Relaxed structures from a DFT study of O on N's site in Al7BN8 (Cm)

They can include metastable forms and reference structures, such as a clean host or a free molecule. Learned potentials proposed many of the starting structures, and made any amorphous part.

A periodic cell (Al42B6N47O, charge +1), relaxed in r2SCAN:
96
Lattice="9.7657 0 0.0055 4.8829 -9.1373 0.0027 -0.0177 0 -10.5579" pbc="T T T"
N 12.911 -6.116 -10.52
N 8.009 -3.041 -10.53
Al 9.887 -3.042 -10.531
N 3.101 -0.004 -10.536
Al 4.989 -0.008 -10.539
O 5.508 -7.64 -9.642
Al 7.458 -7.643 -9.64
N 10.337 -7.589 -9.632
Al 12.209 -7.585 -9.641
Al 2.488 -4.608 -9.643
N 5.49 -4.554 -9.628
N 10.372 -4.592 -9.631
Al 7.374 -4.526 -9.632
Al 7.359 -1.559 -9.636
Al 2.488 -1.501 -9.639
N 5.479 -1.55 -9.634
N 10.368 -1.475 -9.627
Al 4.946 -4.571 -7.851
N 7.899 -7.738 -7.804
Al 4.935 -7.607 -7.814
Al 9.831 -7.623 -7.841
N 12.811 -7.502 -7.822
N 3.033 -4.696 -7.801
Al 9.838 -4.555 -7.848
N 7.919 -4.44 -7.795
N 7.911 -1.654 -7.797
Al 4.95 -1.513 -7.85
Al 9.822 -1.545 -7.849
N 3.032 -1.394 -7.799
N 5.696 -9.135 -7.035
N 10.419 -9.135 -6.991
N 5.54 -6.095 -7.014
Al 7.382 -6.082 -6.979
N 10.591 -6.092 -7.012
B 12.217 -6.078 -6.992
Al 2.497 -3.045 -6.977
N 5.703 -3.049 -7.011
B 7.332 -3.047 -6.99
N 10.424 -3.044 -6.987
B 2.451 -0.01 -7.001
Al 7.375 -0.009 -6.98
N 12.746 -6.093 -5.406
N 7.86 -3.046 -5.396
N 2.973 -0.001 -5.413
N 12.9 -9.136 -5.257
Al 4.879 -6.09 -5.282
N 8.018 -6.092 -5.259
N 3.136 -3.048 -5.254
Al 5.013 -3.045 -5.252
Al 9.761 -3.047 -5.27
Al 0.128 -0.002 -5.261
Al 4.876 -0.002 -5.274
Al 9.896 -6.091 -5.25
N 5.499 -7.589 -4.367
Al 7.381 -7.583 -4.37
N 10.376 -7.64 -4.354
Al 12.256 -7.648 -4.368
N 5.5 -4.599 -4.361
Al 7.382 -4.603 -4.363
Al 2.496 -4.537 -4.366
N 10.381 -4.543 -4.351
Al 2.499 -1.557 -4.368
N 5.497 -1.497 -4.355
Al 7.378 -1.488 -4.363
N 10.382 -1.544 -4.356
Al 4.951 -7.626 -2.597
Al 9.846 -7.601 -2.576
Al 4.959 -4.553 -2.587
Al 9.846 -4.581 -2.574
Al 4.962 -1.537 -2.578
Al 9.844 -1.509 -2.579
N 12.805 -7.741 -2.519
N 7.925 -7.484 -2.518
N 7.924 -4.705 -2.512
N 3.043 -4.444 -2.515
N 3.041 -1.649 -2.518
N 7.927 -1.393 -2.513
N 5.547 -9.122 -1.705
B 12.222 -9.134 -1.717
N 5.709 -6.104 -1.734
B 7.34 -6.095 -1.734
N 10.432 -6.091 -1.702
Al 12.273 -6.094 -1.699
N 5.548 -3.05 -1.711
B 2.456 -3.046 -1.72
Al 7.389 -3.047 -1.7
N 10.592 -3.04 -1.729
Al 2.507 0 -1.715
N 5.709 0 -1.729
N 12.751 -9.125 -0.109
N 7.847 -6.096 -0.106
N 2.983 -3.052 -0.117
Al 5.02 -6.053 -0.005
Al 9.761 -6.079 0.003
Al 4.884 -3.047 0.001
Al 9.743 -0.041 -0.025

A periodic cell (Al42B6N47O, charge -1), relaxed in r2SCAN:
96
Lattice="9.7657 0 0.0055 4.8829 -9.1373 0.0027 -0.0177 0 -10.5579" pbc="T T T"
Al 9.923 -9.136 -10.551
N 8.025 -9.136 -10.526
Al 9.78 -6.093 -10.547
N 12.928 -6.143 -10.507
N 8.016 -3.016 -10.528
Al 9.897 -3.042 -10.53
Al 9.633 -0.017 -10.435
O 5.61 -7.563 -9.675
Al 12.32 -7.698 -9.57
Al 7.486 -7.632 -9.634
N 10.393 -7.591 -9.634
Al 2.498 -4.619 -9.633
N 10.378 -4.594 -9.631
N 5.498 -4.542 -9.636
Al 7.385 -4.513 -9.634
Al 2.509 -1.498 -9.634
N 5.504 -1.542 -9.64
Al 7.413 -1.477 -9.601
N 10.414 -1.513 -9.644
Al 4.799 -7.718 -7.893
Al 4.925 -4.6 -7.855
Al 4.982 -1.516 -7.854
Al 9.744 -1.44 -7.895
N 7.941 -7.741 -7.8
Al 9.878 -7.601 -7.845
N 3.015 -4.622 -7.795
N 7.901 -4.489 -7.798
Al 9.812 -4.516 -7.846
N 3.062 -1.379 -7.793
N 12.706 -7.275 -7.7
N 7.85 -1.81 -7.734
Al 12.331 -9.13 -7.118
N 5.5 -6.161 -7.051
N 5.758 -9.125 -7.001
N 10.458 -9.13 -7.011
Al 7.351 -6.122 -6.992
N 10.542 -6.029 -6.993
B 12.185 -6.009 -6.965
N 5.67 -3.085 -7.006
B 7.315 -3.091 -6.988
Al 2.469 -2.996 -6.983
N 10.391 -2.981 -7.005
B 2.473 -0.001 -6.998
N 7.887 -9.13 -5.388
N 12.734 -6.04 -5.364
N 7.853 -3.073 -5.379
Al 5.015 -9.129 -5.268
Al 9.786 -9.131 -5.299
N 12.906 -9.128 -5.317
Al 4.866 -6.102 -5.305
N 7.987 -6.093 -5.254
Al 9.864 -6.067 -5.254
Al 4.989 -3.052 -5.262
Al 9.751 -3.022 -5.279
N 3.112 -3.03 -5.246
N 5.495 -7.588 -4.35
Al 7.374 -7.586 -4.365
N 10.372 -7.622 -4.376
Al 12.257 -7.632 -4.418
N 5.483 -4.603 -4.364
Al 7.366 -4.603 -4.358
Al 2.49 -1.538 -4.363
N 5.492 -1.5 -4.377
Al 7.378 -1.488 -4.421
Al 2.479 -4.519 -4.349
N 10.362 -4.524 -4.345
N 10.378 -1.526 -4.337
N 12.795 -7.729 -2.581
Al 4.94 -7.635 -2.576
Al 9.837 -7.597 -2.597
Al 4.953 -4.554 -2.587
Al 9.839 -4.572 -2.568
Al 4.947 -1.531 -2.6
Al 9.832 -1.485 -2.554
N 7.916 -1.409 -2.583
N 7.917 -7.487 -2.515
N 7.918 -4.7 -2.509
N 3.037 -4.442 -2.503
N 3.028 -1.64 -2.515
N 10.557 -9.134 -1.783
B 7.322 -0.009 -1.798
Al 7.365 -9.132 -1.676
N 5.711 -6.091 -1.736
B 7.352 -6.087 -1.725
N 10.437 -6.092 -1.713
Al 12.281 -6.12 -1.691
B 2.461 -3.048 -1.71
N 5.546 -3.041 -1.726
Al 7.391 -3.025 -1.702
N 10.591 -3.038 -1.731
N 5.515 -9.111 -1.63
N 7.801 -0.006 -0.311
N 7.883 -6.083 -0.118
N 3.005 -3.058 -0.121
Al 5.037 -6.047 -0.003
Al 4.905 -3.032 0.002

A periodic cell (Al42B6N47O, atomic moments summing to 0.4 μB), relaxed in r2SCAN:
96
Lattice="9.7657 0 0.0055 4.8829 -9.1373 0.0027 -0.0177 0 -10.5579" pbc="T T T"
N 8.009 -9.135 -10.53
N 12.923 -6.119 -10.52
N 8.017 -3.033 -10.537
Al 9.897 -3.045 -10.536
Al 5.015 0 -10.548
Al 9.682 -0.023 -10.484
O 5.572 -7.577 -9.668
Al 7.472 -7.633 -9.64
N 10.368 -7.587 -9.635
Al 12.263 -7.62 -9.617
Al 2.491 -4.607 -9.64
N 10.374 -4.593 -9.633
N 5.494 -4.542 -9.634
Al 7.379 -4.519 -9.637
Al 2.502 -1.497 -9.638
N 5.492 -1.543 -9.64
Al 7.383 -1.534 -9.631
N 10.4 -1.504 -9.642
Al 4.862 -7.681 -7.867
Al 4.932 -4.588 -7.854
Al 4.964 -1.512 -7.854
Al 9.782 -1.472 -7.88
N 7.923 -7.736 -7.806
Al 9.852 -7.609 -7.845
N 12.742 -7.376 -7.755
N 3.019 -4.656 -7.801
N 7.906 -4.463 -7.8
Al 9.821 -4.528 -7.849
N 7.872 -1.728 -7.77
N 3.049 -1.383 -7.796
N 5.738 -9.127 -7.005
N 10.44 -9.129 -7.003
Al 12.293 -9.134 -7.031
N 5.512 -6.14 -7.042
Al 7.36 -6.102 -6.988
N 10.559 -6.056 -7.006
B 12.195 -6.05 -6.986
N 5.683 -3.064 -7.013
B 7.32 -3.058 -6.997
Al 2.478 -3.016 -6.983
N 10.401 -2.999 -7.003
B 2.468 -0.003 -6.997
N 7.877 -9.131 -5.396
N 12.737 -6.067 -5.387
N 7.854 -3.054 -5.391
Al 5.017 -9.131 -5.257
Al 9.775 -9.132 -5.285
N 12.906 -9.129 -5.28
Al 4.87 -6.098 -5.299
N 7.999 -6.09 -5.26
Al 9.877 -6.075 -5.256
N 3.122 -3.036 -5.253
Al 4.999 -3.047 -5.261
Al 9.754 -3.027 -5.279
N 5.495 -7.585 -4.353
Al 7.377 -7.581 -4.368
N 10.373 -7.626 -4.365
Al 12.256 -7.636 -4.39
N 5.489 -4.601 -4.368
Al 7.372 -4.599 -4.367
Al 2.486 -4.527 -4.364
N 10.369 -4.529 -4.354
Al 2.493 -1.545 -4.367
N 5.494 -1.497 -4.367
Al 7.378 -1.487 -4.39
N 10.379 -1.532 -4.341
Al 4.944 -7.629 -2.579
Al 9.838 -7.598 -2.587
Al 4.954 -4.551 -2.592
Al 9.841 -4.572 -2.577
Al 4.951 -1.53 -2.591
Al 9.837 -1.491 -2.561
N 12.797 -7.735 -2.547
N 7.918 -7.484 -2.517
N 7.92 -4.7 -2.516
N 3.039 -4.441 -2.514
N 3.031 -1.64 -2.518
N 7.92 -1.396 -2.546
N 10.573 -9.133 -1.756
B 7.327 -0.001 -1.753
N 5.524 -9.113 -1.651
Al 7.373 -9.132 -1.691
N 5.711 -6.092 -1.74
B 7.35 -6.087 -1.733
N 10.433 -6.088 -1.713
Al 12.275 -6.102 -1.7
B 2.459 -3.046 -1.718
N 5.546 -3.043 -1.724
Al 7.389 -3.035 -1.707
N 10.592 -3.038 -1.735
N 12.711 -9.134 -0.201
N 7.87 -6.086 -0.115
N 2.997 -3.053 -0.122
Al 9.782 -6.084 0.002
Al 5.032 -6.039 -0.011
Al 4.895 -3.037 -0.003

A periodic cell (Al42B6N47O, charge +1), relaxed in r2SCAN:
96
Lattice="9.7657 0 0.0055 4.8829 -9.1373 0.0027 -0.0177 0 -10.5579" pbc="T T T"
Al 4.999 0 -10.55
Al 5.005 -6.088 -10.534
N 12.893 -6.092 -10.53
N 8.01 -3.046 -10.531
Al 9.889 -3.049 -10.532
N 3.125 0 -10.539
Al 12.26 -7.586 -9.655
Al 7.378 -1.552 -9.658
Al 2.484 -1.489 -9.653
N 5.486 -7.64 -9.631
Al 7.366 -7.649 -9.65
N 10.375 -7.604 -9.624
Al 2.485 -4.604 -9.647
N 10.369 -4.602 -9.631
N 5.486 -4.536 -9.633
Al 7.368 -4.535 -9.644
N 5.495 -1.533 -9.629
N 10.37 -1.498 -9.628
Al 4.952 -7.603 -7.858
Al 9.82 -7.579 -7.879
Al 4.948 -4.586 -7.858
Al 9.83 -4.553 -7.856
Al 4.938 -1.558 -7.883
Al 9.834 -1.534 -7.855
N 7.936 -7.751 -7.789
N 12.778 -7.5 -7.792
N 3.029 -4.704 -7.795
N 7.911 -4.435 -7.793
N 7.895 -1.634 -7.796
N 3.054 -1.39 -7.794
B 7.33 -9.135 -6.994
Al 12.314 -9.136 -6.984
N 5.536 -6.094 -6.993
Al 7.376 -6.086 -6.976
N 10.578 -6.105 -7.003
B 12.219 -6.086 -6.985
Al 2.493 -3.052 -6.978
B 7.33 -3.051 -6.987
N 5.699 -3.033 -7.006
N 10.419 -3.044 -6.992
N 0.826 0 -7.014
O 5.537 0 -6.993
N 12.743 -6.091 -5.401
N 7.859 -3.046 -5.401
N 2.99 0 -5.41
Al 4.878 -6.091 -5.274
N 8.01 -6.091 -5.253
N 3.128 -3.046 -5.255
Al 9.76 -3.048 -5.272
Al 0.119 -0.001 -5.258
N 7.991 0 -5.261
Al 9.883 -6.082 -5.246
Al 5.001 -3.057 -5.249
Al 4.856 -0.001 -5.226
N 5.489 -7.594 -4.36
Al 7.368 -7.576 -4.36
N 10.385 -7.643 -4.376
Al 12.269 -7.638 -4.357
N 5.496 -4.595 -4.354
Al 7.377 -4.601 -4.357
Al 2.494 -4.537 -4.361
N 10.379 -4.543 -4.352
Al 2.485 -1.561 -4.363
N 5.5 -1.496 -4.38
Al 7.385 -1.5 -4.358
N 10.371 -1.545 -4.357
Al 4.962 -7.627 -2.575
Al 9.842 -7.602 -2.581
Al 4.961 -4.557 -2.573
Al 9.844 -4.581 -2.571
Al 4.96 -1.537 -2.584
Al 9.844 -1.513 -2.572
N 12.808 -7.742 -2.519
N 7.927 -7.488 -2.524
N 7.926 -4.697 -2.515
N 3.044 -4.442 -2.519
N 3.044 -1.65 -2.526
N 7.926 -1.396 -2.521
N 5.712 -6.092 -1.733
B 7.341 -6.091 -1.719
N 10.433 -6.098 -1.712
Al 12.274 -6.09 -1.699
B 2.459 -3.048 -1.721
N 5.552 -3.04 -1.716
Al 7.393 -3.047 -1.7
N 10.597 -3.047 -1.73
N 0.667 -0.001 -1.717
Al 2.506 0 -1.709
N 5.71 -0.001 -1.745
B 7.342 0 -1.726
N 7.87 -6.094 -0.116
N 2.987 -3.045 -0.118
N 7.872 0 -0.127
Al 9.768 -6.095 0.002
Al 4.886 -3.043 -0.002
Al 0.007 -0.001 -0.004

A periodic cell (Al42B6N47O, charge -1), relaxed in r2SCAN:
96
Lattice="9.7657 0 0.0055 4.8829 -9.1373 0.0027 -0.0177 0 -10.5579" pbc="T T T"
Al 5.008 -6.093 -10.527
Al 9.781 -6.105 -10.545
N 12.897 -6.138 -10.507
Al 4.899 -3.033 -10.548
N 8.014 -2.999 -10.509
Al 9.89 -3.044 -10.523
N 3.154 -0.001 -10.531
Al 9.708 0.001 -10.498
Al 12.335 -7.717 -9.57
N 5.526 -7.62 -9.639
Al 7.391 -7.648 -9.635
N 10.407 -7.608 -9.624
Al 2.497 -4.624 -9.637
N 10.376 -4.6 -9.628
N 5.494 -4.538 -9.63
Al 7.381 -4.514 -9.634
Al 2.509 -1.492 -9.638
N 5.522 -1.529 -9.628
N 10.408 -1.516 -9.635
Al 7.45 -1.42 -9.573
Al 4.868 -7.676 -7.887
Al 9.876 -7.569 -7.871
Al 4.933 -4.611 -7.853
Al 4.994 -1.568 -7.874
Al 9.748 -1.463 -7.884
N 7.977 -7.762 -7.78
N 3.021 -4.627 -7.791
N 7.907 -4.512 -7.788
Al 9.816 -4.527 -7.849
N 3.096 -1.38 -7.782
N 12.719 -7.279 -7.684
N 7.833 -1.859 -7.688
Al 7.553 0 -7.216
N 5.522 -6.139 -7.006
Al 7.366 -6.133 -6.975
N 10.553 -6.049 -6.986
B 12.212 -6.01 -6.96
N 5.672 -3.088 -6.988
B 7.327 -3.129 -6.963
Al 2.482 -3.006 -6.978
N 10.404 -2.998 -7.003
N 0.886 -0.001 -6.996
B 2.485 0 -6.996
O 5.564 0.001 -7.009
N 12.745 -6.037 -5.359
N 7.862 -3.101 -5.362
N 3.03 -0.001 -5.393
N 8 0 -5.359
Al 4.876 -6.099 -5.281
Al 9.759 -3.038 -5.279
Al 0.122 0 -5.278
Al 4.901 0 -5.258
N 8 -6.103 -5.237
Al 9.872 -6.066 -5.246
Al 4.99 -3.072 -5.248
N 3.118 -3.036 -5.24
N 5.499 -7.602 -4.355
Al 7.376 -7.593 -4.355
N 10.389 -7.634 -4.394
Al 12.278 -7.636 -4.43
Al 2.493 -1.546 -4.359
N 5.507 -1.503 -4.396
Al 7.397 -1.501 -4.432
N 10.382 -1.535 -4.353
N 5.491 -4.606 -4.34
Al 7.373 -4.615 -4.332
Al 2.49 -4.523 -4.335
N 10.374 -4.532 -4.337
N 12.809 -7.727 -2.595
Al 4.958 -7.635 -2.572
Al 9.848 -7.602 -2.596
Al 4.962 -4.56 -2.56
Al 9.844 -4.577 -2.558
Al 4.965 -1.535 -2.599
Al 9.842 -1.503 -2.57
N 7.928 -1.413 -2.597
N 7.931 -7.492 -2.518
N 7.927 -4.696 -2.492
N 3.045 -4.442 -2.495
N 3.049 -1.648 -2.522
N 10.579 -9.136 -1.785
B 7.356 -0.001 -1.798
N 5.718 -6.092 -1.729
B 7.355 -6.085 -1.7
N 10.441 -6.101 -1.716
Al 12.286 -6.123 -1.685
B 2.471 -3.055 -1.702
N 5.558 -3.036 -1.718
Al 7.402 -3.016 -1.688
N 10.6 -3.044 -1.726
N 0.665 0 -1.692
Al 2.506 -0.002 -1.687
N 7.852 -0.001 -0.325
N 7.894 -6.086 -0.112
N 3.011 -3.053 -0.114
Al 5.059 0.001 0.001

A periodic cell (Al42B6N47O, atomic moments summing to 0.4 μB), relaxed in r2SCAN:
96
Lattice="9.7657 0 0.0055 4.8829 -9.1373 0.0027 -0.0177 0 -10.5579" pbc="T T T"
Al 4.886 -9.131 -10.553
N 8.011 -9.125 -10.527
Al 5.022 -6.089 -10.539
Al 9.723 -6.095 -10.508
N 12.906 -6.093 -10.524
N 8.013 -3.055 -10.527
Al 9.892 -3.045 -10.53
Al 5.002 -0.002 -10.547
Al 7.377 -1.555 -9.653
N 5.506 -7.635 -9.631
Al 7.402 -7.605 -9.621
N 10.399 -7.624 -9.63
Al 12.271 -7.588 -9.646
Al 2.496 -4.603 -9.639
Al 7.403 -4.573 -9.619
N 10.39 -4.582 -9.638
N 5.504 -4.54 -9.634
Al 2.485 -1.487 -9.646
N 5.491 -1.536 -9.625
N 10.369 -1.496 -9.624
Al 4.975 -7.612 -7.854
Al 9.738 -7.489 -7.915
Al 4.97 -4.577 -7.856
Al 9.771 -4.612 -7.877
Al 4.924 -1.536 -7.877
N 12.803 -7.495 -7.79
N 3.048 -4.711 -7.79
N 7.881 -1.595 -7.796
Al 9.817 -1.554 -7.849
N 3.041 -1.432 -7.79
N 7.888 -7.885 -7.735
N 7.866 -4.313 -7.746
Al 7.436 -6.087 -7.065
O 10.403 -9.108 -6.998
Al 12.295 -9.108 -6.985
N 5.572 -6.093 -7.008
N 10.626 -6.108 -6.982
B 12.241 -6.086 -6.98
Al 2.479 -3.079 -6.979
N 10.401 -3.081 -7.003
N 5.676 -3.002 -6.999
B 7.321 -3.015 -6.978
N 0.797 -0.031 -7.005
B 2.439 -0.047 -6.984
N 12.77 -6.091 -5.385
N 7.855 -3.023 -5.383
N 2.988 -0.028 -5.392
N 12.865 -9.131 -5.255
Al 4.903 -6.092 -5.291
N 8.021 -6.092 -5.29
Al 9.893 -6.084 -5.251
Al 9.756 -3.053 -5.278
Al 4.99 -3.046 -5.251
Al 0.109 -0.009 -5.258
Al 9.738 -9.131 -5.233
N 3.118 -3.053 -5.249
N 5.493 -7.599 -4.367
Al 7.374 -7.581 -4.391
N 10.384 -7.642 -4.367
Al 12.268 -7.632 -4.355
N 5.498 -4.59 -4.365
Al 7.381 -4.6 -4.389
Al 2.496 -4.545 -4.357
Al 2.48 -1.568 -4.355
N 10.365 -1.55 -4.35
N 5.491 -1.488 -4.371
Al 7.376 -1.491 -4.353
N 10.381 -4.546 -4.346
Al 4.958 -7.624 -2.583
Al 9.838 -7.597 -2.572
N 7.924 -7.497 -2.554
Al 4.959 -4.558 -2.584
Al 9.839 -4.585 -2.565
Al 4.955 -1.534 -2.576
Al 9.841 -1.512 -2.567
N 12.805 -7.74 -2.517
N 7.923 -4.688 -2.548
N 3.042 -4.447 -2.515
N 3.04 -1.651 -2.518
N 7.922 -1.395 -2.515
N 5.7 -6.09 -1.755
N 5.551 -9.134 -1.717
Al 7.392 -9.128 -1.701
B 7.341 -6.089 -1.747
N 10.423 -6.096 -1.688
Al 12.267 -6.093 -1.684
Al 7.393 -3.056 -1.698
B 2.463 -3.047 -1.713
N 5.55 -3.044 -1.718
N 10.595 -3.045 -1.73
N 5.71 0 -1.744
B 7.349 -0.004 -1.718
N 7.851 -6.092 -0.21
N 2.999 -3.042 -0.119
N 7.884 -0.003 -0.127
Al 4.899 -3.05 0.004

A periodic cell (Al42B6N47O, charge +1), relaxed in r2SCAN:
96
Lattice="9.7657 0 0.0055 4.8829 -9.1373 0.0027 -0.0177 0 -10.5579" pbc="T T T"
Al 5.013 -6.099 -10.534
N 12.9 -6.088 -10.53
N 8.017 -3.05 -10.533
Al 9.895 -3.04 -10.532
N 3.124 0 -10.538
Al 4.999 -0.001 -10.541
Al 12.237 -7.575 -9.665
Al 7.355 -1.563 -9.667
N 5.494 -7.653 -9.609
Al 7.378 -7.659 -9.64
N 10.363 -7.585 -9.646
Al 2.487 -4.601 -9.646
N 10.372 -4.589 -9.629
N 5.489 -4.549 -9.631
Al 7.371 -4.538 -9.643
N 5.481 -1.553 -9.649
Al 2.495 -1.479 -9.643
N 10.376 -1.486 -9.608
Al 4.855 -7.567 -7.882
Al 9.918 -7.601 -7.859
Al 4.951 -4.599 -7.856
Al 9.834 -4.54 -7.854
Al 9.737 -1.571 -7.881
Al 5.034 -1.538 -7.863
N 7.969 -7.788 -7.773
N 12.738 -7.459 -7.805
N 3.032 -4.678 -7.796
N 7.916 -4.46 -7.793
N 7.855 -1.679 -7.807
N 3.087 -1.351 -7.776
N 5.543 -6.13 -6.996
Al 7.386 -6.108 -6.971
N 10.578 -6.061 -6.996
B 12.2 -6.07 -6.991
N 5.696 -3.079 -6.999
B 7.317 -3.069 -6.994
Al 2.504 -3.03 -6.974
N 10.426 -3.009 -6.995
O 0.335 -0.002 -7.03
B 2.963 0 -7.001
N 5.549 0 -6.989
Al 7.396 0 -6.976
N 3.029 0 -5.454
N 12.743 -6.089 -5.395
N 7.86 -3.049 -5.397
Al 4.877 -6.097 -5.275
N 8.013 -6.093 -5.253
N 3.131 -3.046 -5.256
Al 9.76 -3.041 -5.273
Al 9.887 -6.077 -5.242
Al 5.004 -3.061 -5.245
Al 0.036 -0.001 -5.231
Al 4.954 0 -5.247
N 7.949 0 -5.222
N 5.505 -7.613 -4.382
Al 7.389 -7.583 -4.374
N 5.496 -4.607 -4.353
Al 7.377 -4.604 -4.357
Al 2.494 -4.534 -4.36
N 10.379 -4.53 -4.351
Al 2.507 -1.556 -4.377
N 10.389 -1.525 -4.379
N 10.37 -7.621 -4.342
Al 12.244 -7.629 -4.342
N 5.487 -1.517 -4.345
Al 7.361 -1.51 -4.345
Al 4.964 -7.63 -2.585
Al 9.839 -7.598 -2.563
Al 4.96 -4.56 -2.573
Al 9.843 -4.578 -2.571
Al 4.957 -1.54 -2.566
Al 9.847 -1.508 -2.582
N 12.813 -7.736 -2.512
N 7.923 -7.496 -2.526
N 7.925 -4.705 -2.514
N 3.042 -4.433 -2.517
N 3.04 -1.642 -2.529
N 7.93 -1.402 -2.515
N 5.712 -6.101 -1.737
B 7.336 -6.094 -1.723
N 10.433 -6.087 -1.706
Al 12.274 -6.085 -1.696
N 5.55 -3.051 -1.71
Al 7.391 -3.053 -1.699
B 2.454 -3.044 -1.726
N 10.595 -3.038 -1.735
N 0.664 0 -1.715
Al 2.503 -0.001 -1.706
N 5.713 0 -1.737
B 7.343 0 -1.719
N 7.864 -6.1 -0.109
N 2.982 -3.038 -0.111
N 7.869 0 -0.118
Al 9.763 -6.08 0.003
Al 4.88 -3.058 0
Al 0.002 0 -0.002

A periodic cell (Al42B6N47O, charge -1), relaxed in r2SCAN:
96
Lattice="9.7657 0 0.0055 4.8829 -9.1373 0.0027 -0.0177 0 -10.5579" pbc="T T T"
Al 5.005 -6.083 -10.53
N 12.893 -6.096 -10.514
Al 9.886 -3.056 -10.526
N 8.01 -3.043 -10.516
Al 7.389 -7.655 -9.722
N 10.385 -7.592 -9.65
Al 12.253 -7.591 -9.66
Al 2.505 -1.483 -9.724
N 5.5 -1.544 -9.654
Al 7.368 -1.549 -9.662
N 5.499 -7.646 -9.622
Al 2.489 -4.612 -9.616
N 10.373 -4.599 -9.609
N 5.489 -4.54 -9.612
Al 7.371 -4.527 -9.612
N 10.381 -1.492 -9.619
N 7.987 -7.771 -7.881
Al 4.865 -7.577 -7.887
Al 9.928 -7.608 -7.865
Al 9.746 -1.561 -7.884
Al 5.046 -1.529 -7.869
N 3.105 -1.369 -7.883
N 12.749 -7.462 -7.799
N 3.037 -4.675 -7.769
Al 4.954 -4.594 -7.839
N 7.921 -4.465 -7.765
Al 9.838 -4.544 -7.836
N 7.864 -1.677 -7.802
B 2.977 -0.001 -7.153
Al 7.4 -6.151 -6.957
N 5.551 -6.137 -7
N 10.586 -6.065 -6.993
B 12.216 -6.063 -6.966
N 5.704 -3.073 -6.995
B 7.332 -3.08 -6.969
Al 2.517 -2.989 -6.961
N 10.433 -3.001 -6.997
O 0.335 0 -7.043
N 5.555 0 -6.969
Al 7.399 -0.001 -6.953
N 2.998 -0.001 -5.693
N 12.764 -6.078 -5.39
N 7.881 -3.062 -5.392
Al 4.906 -6.112 -5.262
Al 9.789 -3.028 -5.259
N 8.015 -6.154 -5.228
Al 9.885 -6.085 -5.235
Al 5.002 -3.054 -5.237
N 3.132 -2.985 -5.231
Al 0.077 0 -5.227
Al 4.858 -0.001 -5.199
N 7.983 -0.001 -5.215
N 5.526 -7.616 -4.372
N 10.399 -7.61 -4.353
N 5.499 -4.606 -4.353
Al 7.386 -4.636 -4.351
Al 2.505 -4.503 -4.353
N 5.516 -1.529 -4.355
N 10.408 -1.523 -4.371
Al 7.462 -7.748 -4.28
Al 12.259 -7.632 -4.336
N 10.383 -4.533 -4.35
Al 7.377 -1.51 -4.339
Al 2.578 -1.391 -4.283
Al 5.005 -7.619 -2.576
Al 9.761 -7.644 -2.591
Al 9.832 -4.595 -2.565
Al 4.95 -4.544 -2.568
Al 4.876 -1.495 -2.594
Al 9.889 -1.52 -2.574
N 12.837 -7.752 -2.506
N 7.921 -4.632 -2.513
N 3.041 -4.508 -2.515
N 7.957 -1.39 -2.508
N 7.881 -7.279 -2.413
N 2.996 -1.86 -2.416
Al 2.582 -0.001 -1.921
N 5.692 -6.055 -1.715
N 10.425 -6.119 -1.715
Al 12.267 -6.126 -1.695
B 7.344 -6.025 -1.696
B 2.46 -3.114 -1.697
N 10.575 -3.083 -1.71
N 5.54 -3.019 -1.717
Al 7.383 -3.015 -1.697
N 0.704 0 -1.729
N 5.747 -0.001 -1.734
B 7.363 -0.002 -1.738
N 7.873 -6.049 -0.067
N 2.989 -3.09 -0.071
N 3.151 0 -0.074
N 7.903 -0.002 -0.106
Al 9.768 -6.086 0
Al 4.884 -3.052 -0.003
Al 0.037 0 -0.025
Al 5.02 0 -0.007
